Relaxed structures from a DFT study of Ta in place of Hf at the 180° domain wall on (100) in polar orthorhombic (Pca21) HfO2

They can include metastable forms and reference structures, such as a clean host or a free molecule. Learned potentials proposed many of the starting structures, and made any amorphous part.

The defect with the wall at one place (Hf63O128Ta, charge +1), relaxed in r2SCAN+rVV10:
192
Lattice="5.0433 5.0175 0 -5.0433 5.0175 0 0.0001 -0.3324 41.897" pbc="T T T"
O -1.274 3.877 0.12
O 3.769 3.878 0.12
O -3.836 6.07 0.49
O 1.208 6.07 0.49
Hf -0.189 2.42 1.144
Hf -0.188 7.438 1.144
Hf -2.673 4.746 1.474
Hf 2.37 4.746 1.474
O -1.019 5.843 2.099
O 4.024 5.843 2.099
O 1.086 3.403 2.498
O 1.086 8.42 2.498
O -1.438 3.422 2.735
O -1.438 8.44 2.735
O -3.463 5.79 3.202
O 1.58 5.79 3.202
Hf -0.193 4.798 3.761
Hf 4.85 4.798 3.761
Hf 2.339 2.432 4.093
Hf 2.339 7.45 4.093
O -0.903 1.455 4.664
O -0.903 6.473 4.664
O 1.082 3.816 5.137
O 1.082 8.834 5.137
O -1.444 3.824 5.342
O 3.599 3.824 5.342
O -3.416 6.486 5.856
O 1.627 6.486 5.856
Hf -0.183 2.47 6.379
Hf -0.182 7.488 6.378
Hf -2.7 4.8 6.712
Hf 2.343 4.8 6.712
O -0.887 5.798 7.26
O 4.156 5.798 7.26
O 1.08 3.45 7.775
O 1.08 8.468 7.775
O -1.439 3.445 7.959
O -1.438 8.462 7.959
O -3.398 5.803 8.487
O 1.646 5.803 8.487
Hf -0.183 4.83 8.991
Hf 4.86 4.83 8.991
Hf 2.338 2.489 9.33
Hf 2.338 7.507 9.33
O -0.876 1.511 9.876
O -0.876 6.529 9.876
O -3.962 3.866 10.399
O 1.081 3.867 10.399
O -1.443 3.872 10.574
O 3.6 3.872 10.574
O -3.399 6.542 11.112
O 1.643 6.542 11.112
Hf -0.182 2.51 11.605
Hf -0.181 7.528 11.605
Hf -2.705 4.84 11.944
Hf 2.338 4.84 11.944
O -0.883 0.819 12.493
O -0.884 5.838 12.495
O 1.074 3.489 13.022
O 1.074 8.507 13.02
O -1.444 3.484 13.194
O 3.6 3.485 13.197
O -3.399 5.839 13.73
O 1.644 5.839 13.729
Hf -0.187 4.87 14.218
Hf 4.856 4.871 14.219
Hf 2.331 2.53 14.559
Hf 2.329 7.548 14.556
O -0.886 1.549 15.115
O -0.884 6.564 15.121
O -3.969 3.906 15.634
O 1.076 3.909 15.638
O -1.447 3.915 15.811
O 3.596 3.91 15.821
O 1.63 1.565 16.344
O 1.63 6.581 16.346
Hf -0.19 2.553 16.831
Hf -0.188 7.567 16.839
Hf -2.718 4.878 17.165
Hf 2.327 4.88 17.173
O -0.902 0.875 17.74
O -0.914 5.898 17.76
O 1.062 8.555 18.247
O 1.058 3.533 18.258
O -1.456 3.527 18.44
O 3.587 3.55 18.465
O -3.429 5.887 18.936
O 1.612 5.892 18.942
Hf -0.193 4.916 19.458
Hf 4.849 4.937 19.452
Hf 2.309 2.556 19.791
Hf 2.306 7.58 19.779
O -0.999 1.538 20.401
O -0.906 6.629 20.396
O -3.997 3.909 20.857
O 1.092 3.942 20.852
O -1.446 3.964 21.047
O 3.624 3.906 21.128
O 1.492 1.504 21.472
O 1.401 6.556 21.524
Hf -0.175 2.606 22.084
Ta -0.198 7.63 22.075
Hf -2.741 4.904 22.402
Hf 2.292 4.934 22.445
O -1.254 6.315 22.984
O -1.314 1.262 23.069
O 1.176 8.432 23.38
O 1.23 3.442 23.454
O 3.793 3.699 23.644
O -1.292 3.745 23.663
O -3.673 5.873 24.042
O 1.332 5.893 24.07
Hf -2.326 2.256 24.725
Hf -2.336 7.292 24.737
Hf 0.152 9.615 25.049
Hf 0.154 4.576 25.059
O -1.487 5.693 25.625
O 3.546 5.677 25.643
O 1.434 8.262 26.024
O 1.442 3.226 26.058
O -1.082 3.26 26.278
O -1.08 8.286 26.273
O -4.097 5.632 26.732
O 0.948 5.622 26.745
Hf -2.325 4.635 27.335
Hf 2.722 4.633 27.349
Hf 0.186 2.267 27.679
Hf 0.184 7.28 27.665
O -1.62 6.316 28.194
O 3.429 6.314 28.203
O -3.6 3.654 28.669
O 1.443 3.656 28.687
O -1.074 3.659 28.883
O -1.072 8.672 28.884
O 0.904 1.296 29.386
O 0.898 6.319 29.386
Hf -2.337 2.314 29.957
Hf -2.334 7.33 29.96
Hf -4.865 4.642 30.291
Hf 0.179 4.643 30.292
O -1.635 5.632 30.793
O 3.408 5.633 30.793
O 1.439 3.282 31.316
O 1.438 8.302 31.313
O -1.084 3.287 31.502
O -1.084 8.305 31.502
O 0.88 0.629 32.014
O 0.881 5.647 32.014
Hf -2.339 4.665 32.571
Hf 2.704 4.665 32.572
Hf 0.181 2.322 32.908
Hf 0.18 7.339 32.909
O -1.644 6.365 33.412
O 3.399 6.365 33.413
O -3.608 3.706 33.934
O 1.435 3.707 33.935
O -1.083 3.701 34.123
O 3.96 3.701 34.123
O 0.888 1.351 34.633
O 0.888 6.369 34.633
Hf -2.345 2.353 35.189
Hf -2.345 7.37 35.189
Hf -4.864 4.683 35.521
Hf 0.18 4.682 35.522
O -1.629 5.685 36.041
O 3.415 5.685 36.041
O -3.603 3.329 36.554
O 1.441 3.329 36.554
O -1.085 3.337 36.76
O -1.085 8.355 36.76
O 0.902 0.681 37.231
O 0.902 5.699 37.231
Hf -2.342 4.721 37.808
Hf 2.701 4.72 37.808
Hf 0.19 2.354 38.14
Hf 0.19 7.372 38.139
O -1.583 1.364 38.694
O -1.583 6.381 38.693
O -3.608 3.73 39.161
O 1.435 3.73 39.161
O -1.089 3.75 39.399
O 3.954 3.75 39.399
O 1.018 1.309 39.795
O 1.017 6.327 39.795
Hf -2.373 2.407 40.426
Hf 2.67 2.407 40.426
Hf -4.858 4.733 40.757
Hf 0.186 4.733 40.757
O -1.209 1.084 41.404
O -1.209 6.101 41.405
O 1.271 3.275 41.777
O 1.271 8.293 41.777

The defect with the wall at one place (Hf63O128Ta, charge +1), relaxed in r2SCAN+rVV10:
192
Lattice="5.0433 5.0175 0 -5.0433 5.0175 0 0.0001 -0.3324 41.897" pbc="T T T"
O -1.272 3.874 0.117
O 3.771 3.875 0.117
O -3.834 6.059 0.501
O 1.21 6.059 0.501
Hf -0.205 2.392 1.141
Hf -0.205 7.41 1.141
Hf -2.685 4.708 1.477
Hf 2.358 4.708 1.477
O -1.022 5.798 2.098
O 4.021 5.798 2.098
O 1.081 3.343 2.497
O 1.081 8.361 2.497
O -1.45 3.369 2.728
O -1.45 8.386 2.729
O -3.472 5.721 3.207
O 1.572 5.721 3.207
Hf -0.196 4.723 3.759
Hf -0.196 9.74 3.759
Hf 2.336 2.359 4.091
Hf 2.336 7.376 4.091
O -0.914 1.37 4.661
O -0.914 6.387 4.661
O 1.073 3.722 5.136
O 1.073 8.739 5.136
O -1.447 3.73 5.339
O 3.596 3.73 5.339
O -3.417 6.384 5.852
O 1.626 6.384 5.852
Hf -0.191 2.356 6.376
Hf -0.19 7.374 6.376
Hf -2.709 4.692 6.708
Hf 2.334 4.692 6.708
O -0.886 5.673 7.257
O 4.157 5.674 7.257
O 1.08 3.32 7.77
O 1.08 8.337 7.77
O -1.446 3.313 7.952
O -1.445 8.331 7.953
O -3.406 5.665 8.483
O 1.638 5.665 8.483
Hf -0.184 4.677 8.987
Hf -0.184 9.695 8.987
Hf 2.337 2.344 9.326
Hf 2.337 7.361 9.326
O -0.884 1.351 9.87
O -0.883 6.369 9.87
O 1.075 3.698 10.396
O 1.074 8.715 10.395
O -1.444 3.704 10.57
O 3.599 3.703 10.571
O -3.398 6.365 11.106
O 1.645 6.364 11.106
Hf -0.186 2.321 11.601
Hf -0.186 7.338 11.601
Hf -2.71 4.658 11.941
Hf 2.334 4.657 11.941
O -0.878 5.638 12.491
O 4.166 5.637 12.489
O 1.077 3.283 13.017
O 1.076 8.301 13.015
O -1.447 3.277 13.187
O -1.446 8.295 13.19
O -3.401 5.626 13.729
O 1.641 5.626 13.728
Hf -0.185 4.642 14.214
Hf -0.185 9.66 14.215
Hf 2.335 2.311 14.557
Hf 2.333 7.329 14.553
O -0.888 1.315 15.109
O -0.885 6.331 15.115
O 1.072 3.666 15.638
O 1.071 8.68 15.634
O -1.445 3.673 15.806
O 3.598 3.667 15.816
O -3.401 6.333 16.346
O 1.64 6.332 16.346
Hf -0.192 2.287 16.826
Hf -0.19 7.302 16.834
Hf -2.715 4.622 17.165
Hf 2.33 4.626 17.172
O 4.162 5.61 17.732
O -0.897 5.617 17.754
O 1.072 8.27 18.247
O 1.069 3.247 18.256
O -1.452 3.238 18.425
O -1.451 8.278 18.451
O -3.414 5.589 18.959
O 1.626 5.593 18.957
Hf -0.187 9.639 19.448
Hf -0.186 4.596 19.452
Hf 2.32 2.273 19.786
Hf 2.312 7.295 19.778
O -0.968 1.234 20.381
O -0.861 6.321 20.378
O 1.085 3.63 20.857
O 1.039 8.62 20.868
O -1.449 3.633 21.041
O 3.62 3.557 21.119
O -3.453 6.263 21.514
O 1.511 6.297 21.56
Hf -0.199 2.233 22.089
Ta -0.22 7.247 22.076
Hf -2.747 4.583 22.4
Hf 2.301 4.605 22.433
O -0.91 5.67 22.926
O 4.068 5.606 23.002
O 1.031 8.184 23.384
O 1.076 3.205 23.455
O -1.425 8.18 23.641
O -1.462 3.262 23.671
O -3.533 5.597 24.06
O 1.519 5.61 24.092
Hf -0.132 4.527 24.75
Hf -0.16 9.542 24.715
Hf 2.324 2.192 25.049
Hf 2.355 7.212 25.049
O -1.313 5.855 25.654
O 3.748 5.86 25.688
O -3.795 3.648 26.025
O 1.244 3.653 26.061
O -1.248 3.394 26.293
O -1.259 8.411 26.27
O 1.312 1.19 26.64
O 1.315 6.208 26.645
Hf -2.334 4.844 27.339
Hf 2.712 4.844 27.345
Hf 0.155 2.512 27.675
Hf 0.155 7.532 27.658
O -1.505 6.448 28.248
O -1.506 1.429 28.263
O -3.609 3.867 28.653
O 1.436 3.868 28.668
O -1.083 3.844 28.902
O 3.963 3.843 28.894
O 0.951 1.472 29.352
O 0.943 6.495 29.35
Hf -2.329 2.476 29.957
Hf 2.719 2.477 29.957
Hf -4.861 4.84 30.287
Hf 0.185 4.84 30.288
O -1.614 5.816 30.82
O 3.429 5.815 30.822
O -3.603 3.456 31.296
O 1.442 3.453 31.299
O -1.076 3.455 31.51
O -1.075 8.472 31.507
O 0.902 0.795 32.005
O 0.905 5.813 32.005
Hf -2.337 4.803 32.574
Hf 2.707 4.802 32.575
Hf 0.18 2.469 32.907
Hf 0.18 7.486 32.907
O -1.628 1.475 33.422
O -1.628 6.493 33.421
O -3.604 3.829 33.932
O 1.439 3.829 33.933
O -1.084 3.824 34.131
O 3.959 3.824 34.13
O 0.892 1.465 34.631
O 0.891 6.483 34.631
Hf -2.337 2.452 35.191
Hf 2.706 2.452 35.191
Hf -4.857 4.791 35.522
Hf 0.186 4.79 35.522
O -1.625 5.781 36.047
O 3.418 5.781 36.047
O -3.601 3.418 36.553
O 1.443 3.418 36.553
O -1.077 3.425 36.763
O -1.077 8.442 36.762
O 0.913 0.762 37.232
O 0.913 5.779 37.231
Hf -2.34 4.786 37.81
Hf 2.703 4.786 37.809
Hf 0.191 2.422 38.141
Hf 0.191 7.44 38.141
O -1.575 1.424 38.69
O -1.574 6.442 38.69
O -3.599 3.776 39.166
O 1.445 3.776 39.166
O -1.086 3.802 39.4
O 3.958 3.802 39.4
O 1.019 1.346 39.797
O 1.019 6.363 39.797
Hf -2.363 2.437 40.422
Hf 2.681 2.438 40.423
Hf -4.843 4.754 40.759
Hf 0.2 4.754 40.76
O -1.213 1.087 41.394
O -1.214 6.105 41.394
O 1.268 3.271 41.779
O 1.268 8.288 41.779

The defect with the wall at one place (Hf63O128Ta, charge +1), relaxed in r2SCAN+rVV10:
192
Lattice="5.0433 5.0175 0 -5.0433 5.0175 0 0.0001 -0.3324 41.897" pbc="T T T"
O -1.275 3.883 0.121
O 3.768 3.883 0.121
O -3.837 6.076 0.489
O 1.207 6.076 0.489
Hf -0.19 2.425 1.144
Hf -0.19 7.443 1.144
Hf -2.674 4.751 1.473
Hf 2.369 4.751 1.473
O -1.021 5.848 2.099
O 4.022 5.848 2.099
O 1.085 3.407 2.496
O 1.086 8.425 2.496
O -1.438 3.427 2.734
O -1.438 8.444 2.734
O -3.465 5.795 3.2
O 1.578 5.795 3.2
Hf -0.194 4.802 3.759
Hf 4.85 4.802 3.759
Hf 2.338 2.436 4.091
Hf 2.338 7.453 4.091
O -0.905 1.459 4.662
O -0.905 6.476 4.662
O 1.081 3.819 5.134
O 1.081 8.836 5.134
O -1.445 3.827 5.339
O 3.599 3.827 5.34
O -3.418 6.488 5.852
O 1.625 6.488 5.853
Hf -0.184 2.473 6.376
Hf -0.183 7.491 6.376
Hf -2.701 4.803 6.71
Hf 2.342 4.803 6.71
O -0.888 5.801 7.258
O 4.155 5.8 7.258
O 1.08 3.453 7.772
O 1.08 8.471 7.772
O -1.439 3.447 7.955
O -1.439 8.464 7.956
O -3.399 5.806 8.483
O 1.644 5.806 8.483
Hf -0.184 4.831 8.988
Hf 4.86 4.831 8.988
Hf 2.337 2.491 9.328
Hf 2.337 7.508 9.328
O -0.876 1.514 9.873
O -0.876 6.531 9.873
O -3.963 3.867 10.395
O 1.08 3.867 10.396
O -1.444 3.874 10.57
O 3.599 3.873 10.57
O -3.399 6.543 11.109
O 1.643 6.542 11.109
Hf -0.182 2.511 11.602
Hf -0.182 7.529 11.602
Hf -2.705 4.841 11.941
Hf 2.338 4.841 11.942
O -0.881 0.817 12.489
O -0.882 5.837 12.491
O 1.074 3.489 13.019
O 1.074 8.507 13.018
O -1.444 3.483 13.189
O 3.6 3.483 13.192
O -3.396 5.839 13.73
O 1.647 5.839 13.729
Hf -0.187 4.869 14.215
Hf 4.856 4.869 14.216
Hf 2.333 2.53 14.558
Hf 2.331 7.549 14.555
O -0.88 1.552 15.109
O -0.878 6.567 15.116
O -3.969 3.906 15.636
O 1.076 3.908 15.639
O -1.448 3.917 15.804
O 3.595 3.911 15.811
O 1.641 1.566 16.351
O 1.639 6.583 16.35
Hf -0.19 2.55 16.826
Hf -0.187 7.566 16.834
Hf -2.713 4.877 17.167
Hf 2.332 4.88 17.171
O -0.883 0.859 17.726
O -0.899 5.887 17.751
O 1.064 3.526 18.26
O 1.066 8.548 18.252
O -1.452 3.516 18.422
O 3.591 3.536 18.444
O -3.405 5.87 18.968
O 1.637 5.876 18.962
Hf -0.19 4.897 19.449
Hf 4.849 4.92 19.446
Hf -2.731 2.568 19.781
Hf 2.319 2.564 19.788
O -0.946 1.558 20.366
O -0.843 6.64 20.374
O -4.002 3.92 20.873
O 1.088 3.947 20.858
O -1.452 3.959 21.028
O 3.619 3.885 21.094
O 1.608 1.583 21.539
O 1.532 6.633 21.582
Hf -0.194 2.588 22.084
Ta -0.215 7.601 22.073
Hf -2.742 4.904 22.396
Hf 2.311 4.925 22.427
O -0.866 6.003 22.911
O -0.929 0.912 22.961
O 1.026 8.528 23.398
O 1.069 3.554 23.464
O 3.614 3.526 23.612
O -1.462 3.626 23.653
O -3.426 5.893 24.115
O 1.63 5.904 24.144
Hf -0.176 4.94 24.741
Hf 4.845 4.943 24.71
Hf -2.703 2.568 25.047
Hf 2.317 2.563 25.043
O -0.935 1.594 25.58
O -0.95 6.604 25.57
O -3.958 3.946 26.029
O 1.079 3.951 26.061
O -1.433 3.966 26.297
O 3.6 3.973 26.266
O 1.498 1.525 26.669
O 1.496 6.546 26.674
Hf -0.147 2.63 27.349
Hf -0.151 7.655 27.328
Hf -2.708 4.957 27.665
Hf 2.331 4.958 27.669
O -1.32 1.306 28.284
O -1.316 6.327 28.278
O 1.25 3.497 28.669
O 1.246 8.517 28.657
O -1.252 3.765 28.909
O 3.792 3.767 28.896
O -3.735 5.966 29.259
O 1.307 5.963 29.262
Hf -2.338 2.311 29.955
Hf -2.333 7.33 29.951
Hf -4.891 4.641 30.278
Hf 0.153 4.639 30.284
O -1.506 5.729 30.874
O 3.537 5.729 30.874
O 1.434 3.288 31.28
O 1.432 8.308 31.276
O -1.086 3.315 31.523
O -1.085 8.332 31.517
O -4.098 5.683 31.968
O 0.947 5.684 31.97
Hf -2.331 4.685 32.57
Hf 2.714 4.683 32.57
Hf 0.181 2.316 32.9
Hf 0.181 7.334 32.899
O -1.612 1.338 33.445
O -1.613 6.357 33.444
O -3.607 3.703 33.912
O 1.436 3.704 33.913
O -1.082 3.703 34.134
O 3.962 3.703 34.132
O 0.91 1.343 34.617
O 0.908 6.362 34.617
Hf -2.342 2.359 35.191
Hf -2.341 7.377 35.191
Hf -4.865 4.691 35.517
Hf 0.179 4.691 35.517
O -1.616 5.7 36.053
O 3.427 5.699 36.053
O -3.606 3.341 36.545
O 1.438 3.34 36.545
O -1.087 3.347 36.767
O -1.087 8.365 36.766
O 0.909 0.694 37.225
O 0.91 5.712 37.225
Hf -2.342 4.729 37.809
Hf 2.701 4.729 37.809
Hf 0.188 2.36 38.138
Hf 0.188 7.377 38.138
O -1.579 1.367 38.699
O -1.578 6.385 38.699
O -3.61 3.734 39.157
O 1.433 3.734 39.158
O -1.091 3.756 39.402
O 3.952 3.756 39.402
O 1.02 1.312 39.793
O 1.019 6.33 39.794
Hf -2.374 2.413 40.427
Hf 2.669 2.413 40.427
Hf -4.859 4.739 40.755
Hf 0.184 4.739 40.755
O -1.209 1.089 41.405
O -1.21 6.107 41.405
O 1.269 3.281 41.775
O 1.269 8.299 41.775
